Relaxed point defects in In2GeSe4 (C2/m)

Each is one defect in a periodic cell, named by the atoms that it adds and removes. Nearby atoms may have rearranged, and its site needn't be the most stable one. Unless it was free, the lattice is the bulk crystal's, which may come from another functional.

Pt in place of one Ge atom (Ge7In16PtSe32, charge +2), loosely relaxed in r2SCAN+rVV10:
56
Lattice="2.8281 7.9862 -6.1692 2.8281 -7.9862 -6.1692 -11.341 0 -6.1151" pbc="T T T"
Pt -5.68 -0.005 -18.434
Se -5.716 -0.04 -15.868
In -4.672 1.887 -14.352
In -4.605 -1.934 -14.287
Se -6.547 -2.055 -12.421
Se -3.506 -0.002 -12.36
Se 0.395 0.008 -12.444
Ge -1.505 1.954 -12.364
Se -6.526 2.063 -12.409
Se -6.621 -6.247 -12.288
Se -3.485 -4.163 -12.255
Ge -1.486 -1.925 -12.345
Ge -8.502 0.007 -12.29
Ge -8.503 3.939 -12.28
Se -6.615 6.239 -12.285
Se -3.463 4.191 -12.232
In 1.616 -1.959 -10.567
In 1.599 1.98 -10.57
In -5.478 -3.921 -10.496
In -5.426 -0.005 -10.492
In -5.446 3.925 -10.475
Se -0.918 -5.96 -9.575
Se -8.09 -3.931 -9.599
Se -1.01 -1.984 -9.589
Se -8.001 -0.006 -9.569
Se -1.016 1.997 -9.59
Se -8.061 3.927 -9.598
Se -0.912 5.958 -9.572
Se -4.88 -6.015 -8.878
Se 2.41 -3.93 -8.878
Se -4.685 -1.991 -8.874
Se -4.677 1.982 -8.869
Se 2.411 3.944 -8.879
Se -4.833 6.03 -8.881
Se 2.235 0.012 -8.846
In -0.175 -3.921 -7.962
In -0.3 0.008 -7.983
In -0.165 3.914 -7.955
In -7.295 -1.992 -7.9
In -7.297 1.975 -7.898
Se -2.15 -4.115 -6.187
Ge 2.822 -3.931 -6.175
Se -2.136 4.128 -6.179
Se 0.972 -6.188 -6.096
Se -5.939 0.013 -6.064
Ge -4.224 2.063 -6.062
Se 0.971 6.191 -6.108
Se 0.959 -2.068 -6.034
Ge -4.238 -2.049 -6.044
Se -2.078 0.012 -6.032
Se 0.973 2.085 -6.016
In -8.028 0.001 -4.488
In -1.129 -2.029 -4.309
In -1.131 2.046 -4.316
Se -0.395 0.011 -2.541
In -3.079 0.002 -1.765

Pt in place of one Ge atom (Ge7In16PtSe32, charge +4), loosely relaxed in r2SCAN+rVV10:
56
Lattice="2.8281 7.9862 -6.1692 2.8281 -7.9862 -6.1692 -11.341 0 -6.1151" pbc="T T T"
Se -6.005 -0.268 -16.045
In -4.569 -2.013 -14.177
In -4.333 2.22 -13.855
Se 0.516 -0.032 -12.458
Se -6.592 -6.201 -12.353
Se -6.596 -2.061 -12.402
Ge -1.433 -1.966 -12.447
Se -3.526 -0.008 -12.413
Ge -1.305 1.948 -12.374
Se -6.601 1.986 -12.428
Se -3.481 -4.118 -12.317
Se -6.569 6.269 -12.324
Ge -8.49 3.842 -12.199
Se -3.475 4.173 -12.209
Se 4.224 -1.706 -11.44
In -5.495 -0.046 -10.553
In -5.461 -3.956 -10.514
In 1.456 -1.906 -10.506
In 1.672 2.011 -10.533
In -5.466 3.893 -10.464
Se -0.923 -5.83 -9.674
Se -1.064 1.939 -9.66
Se -8.076 -4.095 -9.561
Se -1.117 -1.998 -9.601
Se -8.08 -0.038 -9.577
Se -8.043 3.881 -9.577
Se -0.938 6.008 -9.574
Se -4.762 -6.039 -8.941
Se 2.426 -3.862 -8.868
Se -4.734 -2 -8.885
Se -4.668 1.926 -8.929
Se -4.839 6.03 -8.927
Se 2.162 0.036 -8.797
Se 2.305 3.988 -8.798
In -0.297 3.854 -8.081
In -0.169 -3.873 -7.96
In -7.34 -2.027 -7.968
In -0.372 -0.028 -7.986
In -7.271 1.918 -7.935
Se 0.968 -6.179 -6.162
Se -2.15 -4.126 -6.191
Ge 2.81 -3.976 -6.168
Pt -11.26 0.062 -6.196
Ge -4.209 2.057 -6.185
Se -2.103 4.192 -6.197
Ge -4.111 -1.947 -6.148
Se -5.908 0.02 -6.133
Se -2.152 -0.004 -6.059
Ge 2.768 -0.031 -6.132
Se 0.915 -2.085 -6.012
Se 0.887 2.069 -6.037
In -7.962 0.007 -4.547
In -1.155 -2.043 -4.311
In -1.1 2.099 -4.271
Se -0.495 -0.004 -2.547
In -3.158 0.176 -1.932

Pt in place of one Ge atom (Ge7In16PtSe32), loosely relaxed in r2SCAN+rVV10:
56
Lattice="2.8281 7.9862 -6.1692 2.8281 -7.9862 -6.1692 -11.341 0 -6.1151" pbc="T T T"
In -2.613 -0.009 -16.724
Se -5.255 -0.053 -15.938
In -4.533 1.948 -14.202
In -4.501 -2.055 -14.141
Se -6.693 -6.183 -12.391
Se -6.621 -2.053 -12.446
Ge -1.458 -1.943 -12.358
Se -3.521 -0.038 -12.36
Se 0.453 -0.048 -12.391
Se -6.56 2.004 -12.428
Ge -1.45 2.086 -12.369
Se -3.523 -4.091 -12.27
Se -6.436 5.994 -12.325
Ge -8.514 3.995 -12.25
Se -3.334 4.014 -12.235
In 1.626 -1.93 -10.566
In -5.494 4.002 -10.569
In -5.524 -3.948 -10.52
In -5.486 0.032 -10.515
In 1.559 2.049 -10.549
Se -0.989 -5.971 -9.594
Se -8.085 -3.989 -9.582
Se -8.055 -0.039 -9.567
Se -8.102 3.937 -9.567
Se -0.944 5.987 -9.57
Se -0.978 -2.007 -9.525
Se -1.002 1.995 -9.546
Se -4.754 -5.97 -8.883
Se 2.404 -3.917 -8.885
Se -4.697 -1.981 -8.905
Se 2.357 0.055 -8.885
Se -4.719 2.025 -8.924
Se 2.387 4.007 -8.873
Se -4.71 5.989 -8.858
In -0.206 -3.989 -7.881
In -7.257 -2.035 -7.902
In -0.211 -0.013 -7.929
In -7.326 1.949 -7.888
In -0.174 3.966 -7.932
Pt 2.82 -7.975 -6.171
Se -2.366 -3.995 -6.213
Ge 2.819 -3.979 -6.208
Ge 2.82 0.009 -6.169
Se -2.177 4.108 -6.183
Se 0.736 -5.974 -6.13
Ge -4.252 -2.067 -6.079
Se -6.152 0.065 -6.062
Se -2.179 0.057 -6.089
Ge -4.239 1.958 -6.092
Se 0.995 6.197 -6.066
Se 0.862 -1.99 -6.026
Se 0.921 2.071 -6.006
In -1.166 -1.931 -4.255
In -1.197 2.075 -4.308
Se -0.438 0.069 -2.519
In -3.083 0.024 -1.729

Pt in place of one Ge atom (Ge7In16PtSe32, charge -2), relaxed in r2SCAN+rVV10:
56
Lattice="2.8281 7.9862 -6.1692 2.8281 -7.9862 -6.1692 -11.341 0 -6.1151" pbc="T T T"
In -2.615 0.002 -16.683
Se -5.232 -0.002 -15.786
In -4.483 -1.977 -14.122
In -4.473 1.97 -14.119
Se -6.583 -2.008 -12.394
Se 0.484 0.001 -12.384
Se -6.581 2.006 -12.4
Se -6.604 -6.127 -12.336
Ge -1.459 -2.001 -12.304
Ge -8.512 0 -12.283
Ge -1.453 2 -12.307
Ge -8.504 3.971 -12.287
Se -6.612 6.124 -12.342
Se -3.408 -4.013 -12.238
Se -3.392 0.001 -12.212
Se -3.413 4.021 -12.236
In -5.536 -4.036 -10.554
In 1.631 -2 -10.588
In 1.635 2.002 -10.585
In -5.49 0.002 -10.5
In -5.537 4.033 -10.55
Se -0.997 -5.985 -9.597
Se -8.067 -0.002 -9.557
Se -1.005 5.977 -9.597
Se -8.113 -3.991 -9.541
Se -0.955 -2.032 -9.534
Se -0.95 2.027 -9.534
Se -8.118 3.978 -9.543
Se -4.677 -5.978 -8.856
Se 2.438 -3.98 -8.91
Se -4.731 -2.029 -8.919
Se 2.389 0.001 -8.897
Se -4.725 2.032 -8.918
Se 2.431 3.991 -8.913
Se -4.683 5.985 -8.855
In -0.188 -0.002 -7.95
In -0.144 -4.035 -7.902
In -7.316 -2.004 -7.868
In -7.311 2 -7.864
In -0.146 4.035 -7.899
Se -2.268 -4.021 -6.217
Ge 2.827 -3.972 -6.169
Se -2.29 -0.001 -6.242
Se -2.274 4.013 -6.214
Se 0.93 -6.126 -6.112
Ge -4.228 -2 -6.146
Se 0.899 -2.007 -6.053
Pt -11.339 -0.001 -6.115
Se -6.167 -0.002 -6.07
Ge -4.221 2.001 -6.147
Se 0.902 2.008 -6.059
Se 0.923 6.126 -6.118
In -1.209 -1.97 -4.336
In -1.198 1.975 -4.331
Se -0.45 0.001 -2.667
In -3.067 -0.003 -1.769

Pt in place of one Ge atom (Ge7In16PtSe32, charge -1, atomic moments summing to 0.8 μB), relaxed in r2SCAN+rVV10:
56
Lattice="2.8281 7.9862 -6.1692 2.8281 -7.9862 -6.1692 -11.341 0 -6.1151" pbc="T T T"
In -2.597 0.002 -16.705
Se -5.224 -0.023 -15.849
In -4.504 -2.013 -14.116
In -4.52 1.966 -14.148
Se -6.613 -2.024 -12.414
Se 0.45 -0.015 -12.372
Se -6.581 2.01 -12.405
Se -6.637 -6.132 -12.341
Ge -1.476 -1.968 -12.315
Se -3.458 -0.009 -12.28
Pt 5.65 0.008 -12.332
Ge -1.464 2.057 -12.329
Se -6.559 6.095 -12.324
Se -3.455 -4.039 -12.249
Se -3.38 4.033 -12.227
In 1.624 -1.965 -10.58
In 1.598 2.023 -10.573
In -5.531 4.025 -10.567
In -5.528 -3.979 -10.546
In -5.482 0.031 -10.504
Se -0.981 -5.976 -9.59
Se -8.091 -3.985 -9.554
Se -8.046 -0.013 -9.562
Se -0.962 5.978 -9.582
Se -0.956 -2.018 -9.53
Se -0.966 2.009 -9.533
Se -8.112 3.965 -9.549
Se -4.74 -5.962 -8.859
Se 2.415 -3.949 -8.894
Se -4.729 -1.993 -8.905
Se 2.35 0.028 -8.881
Se -4.738 2.037 -8.91
Se 2.393 4.001 -8.889
Se -4.72 5.992 -8.85
In -0.166 -4.009 -7.874
In -7.295 -2.007 -7.869
In -0.212 -0.01 -7.932
In -7.322 1.979 -7.859
In -0.169 4.001 -7.893
Se -2.315 -4.015 -6.212
Ge 2.83 -3.965 -6.188
Se -2.239 0.027 -6.158
Ge 2.822 0.007 -6.164
Se -2.242 4.054 -6.19
Se 0.859 -6.081 -6.117
Ge -4.236 -2.043 -6.109
Se -6.145 0.032 -6.068
Ge -4.219 1.988 -6.125
Ge 2.812 3.981 -6.14
Se 0.938 6.149 -6.097
Se 0.886 -1.995 -6.036
Se 0.915 2.039 -6.027
In -1.182 -1.952 -4.298
In -1.196 2.025 -4.325
Se -0.475 0.036 -2.593
In -3.1 0.012 -1.737

Pt in place of one Ge atom (Ge7In16PtSe32, charge +1, atomic moments summing to 0.8 μB), relaxed in r2SCAN+rVV10:
56
Lattice="2.8281 7.9862 -6.1692 2.8281 -7.9862 -6.1692 -11.341 0 -6.1151" pbc="T T T"
In -2.579 0.002 -16.714
Se -5.237 -0.028 -15.924
In -4.542 1.993 -14.18
In -4.511 -2.05 -14.135
Se -6.641 -6.17 -12.37
Se -6.596 -2.055 -12.429
Se -3.517 -0.012 -12.368
Se 0.433 -0.018 -12.399
Se -6.57 2.041 -12.417
Ge -1.461 2.03 -12.359
Se -6.565 6.112 -12.354
Se -3.48 -4.097 -12.261
Ge -1.464 -1.974 -12.342
Ge -8.508 0.004 -12.286
Pt 5.653 0.001 -12.338
Ge -8.514 3.989 -12.268
Se -3.412 4.076 -12.242
In 1.624 -1.954 -10.559
In 1.598 1.997 -10.558
In -5.501 -3.93 -10.517
In -5.464 0.019 -10.516
In -5.496 3.973 -10.535
Se -0.952 -5.968 -9.581
Se -8.079 -3.964 -9.581
Se -8.03 -0.018 -9.578
Se -0.984 1.97 -9.555
Se -8.084 3.945 -9.574
Se -0.933 5.957 -9.572
Se -0.97 -1.994 -9.547
Se -4.765 -5.959 -8.871
Se 2.403 -3.945 -8.877
Se -4.7 -1.969 -8.89
Se 2.347 0.019 -8.872
Se -4.711 2.001 -8.897
Se 2.394 3.974 -8.871
Se -4.741 5.98 -8.863
In -0.184 -3.966 -7.911
In -7.281 -1.993 -7.892
In -0.214 -0.014 -7.929
In -7.307 1.954 -7.893
In -0.181 3.931 -7.93
Se -2.262 -4.064 -6.198
Ge 2.822 -3.984 -6.181
Se -2.195 4.094 -6.181
Se 0.887 -6.104 -6.097
Ge -4.24 -2.033 -6.079
Se -2.151 0.018 -6.07
Ge -4.231 1.99 -6.1
Se 0.959 6.164 -6.087
Se 0.905 -2.039 -6.029
Se -6.106 0.023 -6.044
Se 0.929 2.061 -6.013
In -1.158 -2.001 -4.292
In -1.178 2.051 -4.32
Se -0.456 0.022 -2.523
In -3.109 0.004 -1.746

Pt in place of one Ge atom (Ge7In16PtSe32, charge +3, atomic moments summing to 0.7 μB), loosely relaxed in r2SCAN+rVV10:
56
Lattice="2.8281 7.9862 -6.1692 2.8281 -7.9862 -6.1692 -11.341 0 -6.1151" pbc="T T T"
Se -6.055 -0.311 -16.113
In -4.591 -1.994 -14.201
In -4.324 2.207 -13.856
Se -6.597 -2.052 -12.4
Ge -1.467 -1.985 -12.428
Se -3.524 -0.019 -12.409
Se 0.55 -0.013 -12.416
Se -6.593 1.987 -12.429
Ge -1.317 1.984 -12.373
Se -6.53 -6.162 -12.324
Se -3.405 -4.05 -12.306
Se -6.533 6.2 -12.31
Ge -8.507 3.87 -12.177
Se -3.398 4.12 -12.192
In -5.47 -3.998 -10.563
In -5.492 -0.03 -10.55
In 1.655 2.004 -10.553
In 1.491 -1.911 -10.495
In -5.501 3.934 -10.519
Se -0.925 -5.855 -9.674
Se -1.066 1.937 -9.652
Se -1.079 -2.022 -9.597
Se -8.058 -0.037 -9.56
Se -8.069 3.881 -9.553
Se -0.936 6.007 -9.575
Se -8.072 -4.104 -9.542
Se -4.754 -6.041 -8.936
Se -4.734 -2.023 -8.908
Se -4.674 1.965 -8.948
Se -4.854 6.038 -8.934
Se 2.417 -3.882 -8.84
Se 2.168 0.049 -8.778
Se 2.289 3.988 -8.8
In -0.3 3.856 -8.073
In -7.317 -2.043 -7.951
In -0.362 -0.041 -7.992
In -0.163 -3.92 -7.927
In -7.245 1.936 -7.908
Se 0.943 -6.125 -6.156
Se -2.195 -4.088 -6.197
Ge 2.807 -3.987 -6.156
Ge -4.112 -1.962 -6.177
Se -5.925 0.035 -6.15
Pt -11.27 0.066 -6.213
Ge -4.192 2.066 -6.201
Se -2.108 4.18 -6.188
Se -2.151 -0.002 -6.077
Ge 2.768 -0.021 -6.111
Se 0.912 -2.078 -6
Se 0.887 2.073 -6.024
Se 1.311 6.233 -5.371
In -7.986 0.007 -4.558
In -1.156 -2.027 -4.3
In -1.111 2.104 -4.275
Se -0.501 0.016 -2.553
In -3.151 0.162 -1.902

Pt in place of one Ge atom (Ge7In16PtSe32, charge +2), relaxed in HSE06:
56
Lattice="2.8281 7.9862 -6.1692 2.8281 -7.9862 -6.1692 -11.341 0 -6.1151" pbc="T T T"
Pt -5.68 -0.003 -18.434
Se -5.714 -0.031 -15.88
In -4.69 1.894 -14.365
In -4.636 -1.923 -14.313
Se 0.376 0.007 -12.469
Se -6.53 -2.057 -12.419
Ge -1.472 -1.906 -12.371
Se -3.515 -0.005 -12.377
Ge -1.483 1.93 -12.385
Se -6.51 2.06 -12.407
Se -6.62 -6.266 -12.283
Se -3.515 -4.207 -12.256
Ge -8.502 0.004 -12.291
Ge -8.508 3.925 -12.279
Se -6.615 6.262 -12.285
Se -3.497 4.226 -12.238
In 1.634 -1.961 -10.564
In 1.624 1.979 -10.569
In -5.465 -3.906 -10.477
In -5.41 -0.004 -10.488
In -5.441 3.914 -10.462
Se -0.88 -5.965 -9.581
Se -8.067 -3.92 -9.606
Se -0.995 -1.985 -9.6
Se -7.976 -0.004 -9.573
Se -0.995 1.997 -9.599
Se -8.042 3.92 -9.606
Se -0.874 5.965 -9.579
Se -4.915 -6.015 -8.868
Se 2.38 -3.923 -8.868
Se -4.71 -1.983 -8.865
Se -4.705 1.979 -8.862
Se 2.385 3.935 -8.869
Se -4.877 6.03 -8.871
Se 2.216 0.012 -8.843
In -0.192 -3.908 -7.988
In -0.314 0.007 -8.008
In -0.179 3.908 -7.98
In -7.317 -1.987 -7.902
In -7.319 1.975 -7.901
Se -2.106 -4.142 -6.18
Ge 2.819 -3.922 -6.171
Se -2.093 4.148 -6.17
Se 0.974 -6.217 -6.104
Se 0.976 6.218 -6.109
Se 0.968 -2.073 -6.033
Ge -4.267 -2.035 -6.02
Se -5.924 0.009 -6.018
Se -2.03 0.009 -6.009
Ge -4.26 2.042 -6.034
Se 0.982 2.083 -6.019
In -8.056 0 -4.481
In -1.106 -2.033 -4.302
In -1.112 2.05 -4.313
Se -0.408 0.01 -2.519
In -3.073 0.003 -1.761

Pt in place of one Ge atom (Ge7In16PtSe32, charge +1, atomic moments summing to 0.8 μB), relaxed in HSE06:
56
Lattice="2.8281 7.9862 -6.1692 2.8281 -7.9862 -6.1692 -11.341 0 -6.1151" pbc="T T T"
In -2.594 0 -16.727
Se -5.23 -0.054 -15.93
In -4.564 1.951 -14.203
In -4.531 -2.065 -14.136
Se -6.688 -6.234 -12.379
Se -6.617 -2.075 -12.434
Ge -1.41 -1.936 -12.394
Se -3.541 -0.04 -12.395
Se 0.4 -0.033 -12.439
Se -6.56 2.04 -12.417
Ge -1.437 2.042 -12.399
Se -3.561 -4.155 -12.281
Ge -8.511 0.005 -12.284
Ge -8.515 3.978 -12.259
Se -6.499 6.093 -12.334
Se -3.386 4.079 -12.233
In 1.647 -1.935 -10.557
In 1.595 2.032 -10.561
In -5.485 -3.908 -10.487
In -5.443 0.026 -10.512
In -5.474 3.97 -10.539
Se -0.918 -5.978 -9.586
Se -8.041 -3.976 -9.584
Se -7.989 -0.044 -9.578
Se -0.97 1.965 -9.569
Se -8.058 3.922 -9.583
Se -0.892 5.965 -9.577
Se -0.948 -2.001 -9.547
Se -4.801 -5.963 -8.869
Se 2.375 -3.919 -8.867
Se -4.718 -1.962 -8.878
Se 2.302 0.046 -8.872
Se -4.739 2.004 -8.898
Se 2.353 3.981 -8.866
Se -4.77 5.983 -8.859
In -0.201 3.912 -7.961
In -0.208 -3.967 -7.908
In -7.281 -2.029 -7.891
In -0.241 -0.023 -7.938
In -7.332 1.938 -7.896
Se -2.287 -4.07 -6.206
Ge 2.824 -3.972 -6.192
Se -2.115 4.152 -6.161
Se 0.823 -6.091 -6.113
Se 1.01 6.233 -6.07
Ge -4.259 -2.038 -6.042
Se 0.891 -2.037 -6.031
Se -6.076 0.036 -6.002
Se -2.129 0.046 -6.046
Ge -4.283 1.947 -6.047
Se 0.946 2.08 -6.01
In -1.13 -1.956 -4.262
In -1.153 2.068 -4.316
Se -0.459 0.05 -2.521
In -3.089 0.002 -1.724
Pt 0.001 0 -0.001

Pt in place of one Ge atom (Ge7In16PtSe32), relaxed in HSE06:
56
Lattice="2.8281 7.9862 -6.1692 2.8281 -7.9862 -6.1692 -11.341 0 -6.1151" pbc="T T T"
In -2.603 -0.011 -16.758
Se -5.21 -0.091 -15.978
In -4.575 1.896 -14.235
In -4.521 -2.096 -14.132
Se -6.648 -2.071 -12.465
Se -6.731 -6.223 -12.4
Ge -1.435 -1.921 -12.401
Se -3.537 -0.071 -12.402
Se 0.433 -0.075 -12.4
Se -6.549 1.99 -12.427
Ge -1.47 2.12 -12.4
Se -3.58 -4.128 -12.292
Se -6.331 5.925 -12.295
Ge -8.526 4.005 -12.225
Se -3.284 4.001 -12.225
In 1.641 -1.896 -10.572
In -5.455 3.975 -10.573
In -5.504 -3.929 -10.512
In -5.461 0.038 -10.536
In 1.532 2.086 -10.537
Se -0.946 -5.972 -9.6
Se -8.047 -4.007 -9.59
Se -8.002 -0.069 -9.575
Se -0.979 1.988 -9.554
Se -8.064 3.898 -9.575
Se -0.888 5.984 -9.567
Se -0.955 -1.993 -9.525
Se -4.813 -5.967 -8.885
Se 2.365 -3.882 -8.876
Se -4.718 -1.971 -8.897
Se 2.305 0.088 -8.879
Se -4.746 2.009 -8.927
Se 2.348 4.023 -8.864
Se -4.752 5.988 -8.85
In -0.243 -3.957 -7.88
In -7.23 -2.069 -7.918
In -0.234 -0.023 -7.916
In -7.339 1.914 -7.879
In -0.195 3.947 -7.938
Pt 2.822 -7.977 -6.17
Se 0.632 -5.907 -6.159
Se -2.413 -3.983 -6.227
Ge 2.83 -3.987 -6.23
Ge 2.82 0.009 -6.169
Se -2.12 4.146 -6.16
Ge -4.228 -2.1 -6.05
Se -6.132 0.09 -6.053
Se 0.849 -1.973 -6.026
Se -2.162 0.089 -6.05
Ge -4.264 1.937 -6.049
Se 0.95 2.089 -5.989
Se 1.034 6.242 -6.05
In -1.177 2.113 -4.32
In -1.127 -1.881 -4.218
Se -0.488 0.109 -2.478
In -3.094 0.026 -1.692

Pt in place of one Ge atom (Ge7In16PtSe32, charge -1, atomic moments summing to 0.8 μB), relaxed in HSE06:
56
Lattice="2.8281 7.9862 -6.1692 2.8281 -7.9862 -6.1692 -11.341 0 -6.1151" pbc="T T T"
In -2.614 0.003 -16.71
Se -5.216 -0.027 -15.849
In -4.529 1.952 -14.158
In -4.513 -2.003 -14.126
Se -6.608 -2.03 -12.417
Se 0.454 -0.021 -12.382
Se -6.568 2.011 -12.401
Se -6.639 -6.137 -12.346
Ge -1.47 -1.968 -12.327
Se -3.467 -0.014 -12.274
Ge -1.459 2.059 -12.339
Ge -8.526 3.989 -12.251
Se -6.518 6.074 -12.316
Se -3.465 -4.037 -12.245
Se -3.369 4.022 -12.217
In 1.638 -1.969 -10.587
In 1.599 2.034 -10.574
In -5.517 4.039 -10.562
In -5.523 -3.992 -10.541
In -5.468 0.027 -10.487
Se -0.962 -5.982 -9.599
Se -8.069 -3.985 -9.554
Se -8.016 -0.015 -9.556
Se -0.937 5.982 -9.585
Se -0.931 -2.031 -9.539
Se -0.946 2.02 -9.547
Se -8.091 3.958 -9.549
Se -4.763 -5.966 -8.854
Se 2.393 -3.945 -8.892
Se -4.752 -2.003 -8.894
Se 2.321 0.032 -8.884
Se -4.765 2.049 -8.901
Se 2.372 4.002 -8.886
Se -4.737 5.999 -8.842
In -0.226 -0.009 -7.952
In -0.181 -4.022 -7.88
In -7.297 -2.017 -7.866
In -7.334 1.985 -7.853
In -0.174 4.008 -7.9
Pt 2.821 -7.977 -6.163
Se -2.327 -4.004 -6.221
Ge 2.829 -3.972 -6.19
Se -2.229 0.03 -6.166
Ge 2.821 0.007 -6.162
Se -2.232 4.051 -6.196
Se 0.821 -6.056 -6.125
Ge -4.241 -2.044 -6.1
Se -6.153 0.037 -6.058
Ge -4.226 1.984 -6.114
Se 0.941 6.151 -6.096
Se 0.872 -1.995 -6.039
Se 0.911 2.046 -6.024
In -1.171 -1.937 -4.286
In -1.185 2.016 -4.315
Se -0.483 0.042 -2.592
In -3.085 0.014 -1.731

Pt in place of one Ge atom (Ge7In16PtSe32, charge -2), relaxed in HSE06:
56
Lattice="2.8281 7.9862 -6.1692 2.8281 -7.9862 -6.1692 -11.341 0 -6.1151" pbc="T T T"
In -2.615 0.002 -16.69
Se -5.206 -0.004 -15.788
In -4.497 -1.97 -14.117
In -4.487 1.96 -14.114
Se -6.585 -2.009 -12.391
Se 0.476 0.001 -12.384
Se -6.583 2.008 -12.397
Se -6.606 -6.133 -12.324
Ge -1.46 -2.006 -12.309
Ge -8.511 -0.001 -12.283
Ge -1.454 2.004 -12.311
Ge -8.503 3.974 -12.288
Se -6.614 6.131 -12.331
Se -3.406 -4.01 -12.239
Se -3.389 0 -12.205
Se -3.413 4.016 -12.235
In -5.526 -4.041 -10.561
In 1.648 -2.002 -10.6
In 1.653 2.006 -10.598
In -5.529 4.042 -10.555
In -5.473 0.001 -10.495
Se -0.968 -5.989 -9.602
Se -8.026 -0.003 -9.557
Se -0.975 5.979 -9.602
Se -8.085 -3.993 -9.54
Se -0.916 -2.037 -9.545
Se -0.91 2.03 -9.545
Se -8.093 3.979 -9.541
Se -4.707 -5.98 -8.852
Se 2.413 -3.98 -8.913
Se -4.77 -2.031 -8.907
Se 2.346 0.002 -8.895
Se -4.764 2.037 -8.907
Se 2.404 3.993 -8.914
Se -4.713 5.989 -8.85
In -0.207 -0.002 -7.955
In -0.152 -4.042 -7.897
In -7.334 -2.007 -7.855
In -7.329 2.002 -7.852
In -0.155 4.04 -7.892
Se -2.269 -4.017 -6.218
Ge 2.825 -3.976 -6.169
Se -2.294 0 -6.247
Se -2.275 4.01 -6.215
Se 0.932 -6.133 -6.123
Ge -4.227 -2.005 -6.141
Se 0.902 -2.007 -6.057
Pt -11.339 -0.001 -6.115
Se -6.159 -0.002 -6.068
Ge -4.22 2.007 -6.143
Se 0.904 2.007 -6.063
Se 0.924 6.133 -6.13
In -1.194 -1.961 -4.34
In -1.184 1.969 -4.336
Se -0.474 0.003 -2.666
In -3.066 -0.003 -1.762

Pt in place of one Ge atom (Ge7In16PtSe32, charge +4), loosely relaxed in HSE06:
56
Lattice="2.8281 7.9862 -6.1692 2.8281 -7.9862 -6.1692 -11.341 0 -6.1151" pbc="T T T"
Se -6.024 -0.314 -16.067
In -4.559 -2.022 -14.126
In -4.294 2.227 -13.779
Ge -1.379 -1.946 -12.556
Se 0.466 -0.06 -12.546
Se -6.615 -2.098 -12.395
Se -3.569 -0.046 -12.433
Ge -1.166 1.93 -12.437
Se -6.599 1.952 -12.399
Se -6.6 -6.236 -12.345
Se -3.543 -4.178 -12.325
Se -6.584 6.306 -12.31
Se -3.557 4.261 -12.203
Ge -8.48 3.809 -12.142
Se 4.206 -1.714 -11.424
In -5.52 -0.067 -10.567
In -5.475 -3.974 -10.491
In 1.435 -1.898 -10.5
In 1.744 2.063 -10.493
In -5.47 3.848 -10.436
Se -0.849 -5.8 -9.713
Se -1.063 2.003 -9.688
Se -8.069 -4.168 -9.554
Se -1.135 -1.994 -9.625
Se -8.091 -0.05 -9.572
Se -8.036 3.901 -9.56
Se -0.856 6.045 -9.586
Se -4.781 -6.052 -8.94
Se -4.812 -1.999 -8.875
Se -4.715 1.88 -8.924
Se -4.863 6.017 -8.943
Se 2.4 -3.83 -8.848
Se 2.102 0.047 -8.809
Se 2.326 4.014 -8.777
In -0.46 0.022 -8.081
In -0.257 3.884 -8.105
In -0.18 -3.829 -7.989
In -7.422 -2.085 -8.017
In -7.307 1.908 -7.944
Se 0.949 -6.25 -6.165
Se -2.081 -4.197 -6.189
Ge 2.8 -3.967 -6.159
Pt -11.273 0.047 -6.175
Ge -4.257 2.059 -6.167
Se -2.021 4.251 -6.203
Ge -4.113 -1.884 -6.122
Se -5.847 0.037 -6.076
Ge 2.735 -0.036 -6.116
Se 0.919 -2.111 -6.013
Se -2.095 -0.002 -6.041
Se 0.901 2.059 -6.026
In -7.973 0.011 -4.56
In -1.091 -2 -4.278
In -1.052 2.121 -4.253
Se -0.465 0.025 -2.526
In -3.13 0.219 -1.95

Pt in place of one Ge atom (Ge7In16PtSe32, charge +3, atomic moments summing to 0.7 μB), loosely relaxed in HSE06:
56
Lattice="2.8281 7.9862 -6.1692 2.8281 -7.9862 -6.1692 -11.341 0 -6.1151" pbc="T T T"
Se -6.048 -0.318 -16.131
In -4.594 -2.009 -14.184
In -4.315 2.234 -13.828
Se -6.591 -2.069 -12.397
Ge -1.469 -1.988 -12.445
Se -3.541 -0.026 -12.418
Se 0.55 -0.016 -12.43
Se -6.578 1.981 -12.413
Ge -1.288 1.982 -12.39
Se -6.529 -6.177 -12.329
Se -3.416 -4.069 -12.302
Se -6.51 6.203 -12.317
Ge -8.489 3.847 -12.163
Se -3.394 4.133 -12.18
In -5.474 -4.01 -10.553
In 1.661 2.009 -10.558
In 1.474 -1.903 -10.496
In -5.482 -0.037 -10.546
In -5.485 3.932 -10.51
Se -0.889 -5.842 -9.697
Se -1.071 1.947 -9.669
Se -1.082 -2.033 -9.601
Se -8.029 -0.045 -9.563
Se -8.046 3.881 -9.552
Se -0.897 6.027 -9.587
Se -8.057 -4.11 -9.542
Se -4.784 -6.053 -8.938
Se -4.765 -2.029 -8.903
Se -4.7 1.96 -8.947
Se -4.882 6.039 -8.928
Se 2.387 -3.858 -8.833
Se 2.132 0.051 -8.78
Se 2.266 3.974 -8.795
In -0.313 3.863 -8.103
In -7.334 -2.062 -7.962
In -0.4 -0.03 -8.033
In -0.182 -3.918 -7.931
In -7.257 1.927 -7.915
Se 0.922 -6.131 -6.153
Se -2.191 -4.094 -6.196
Ge 2.786 -3.984 -6.153
Ge -4.099 -1.932 -6.179
Pt -11.274 0.069 -6.212
Ge -4.21 2.059 -6.2
Se -2.074 4.194 -6.186
Se -5.91 0.049 -6.136
Se -2.112 -0.001 -6.062
Ge 2.76 -0.024 -6.108
Se 0.91 -2.086 -6.004
Se 0.894 2.074 -6.022
Se 1.325 6.237 -5.326
In -7.987 0.004 -4.572
In -1.127 -2.023 -4.279
In -1.084 2.115 -4.262
Se -0.522 0.018 -2.534
In -3.158 0.188 -1.912
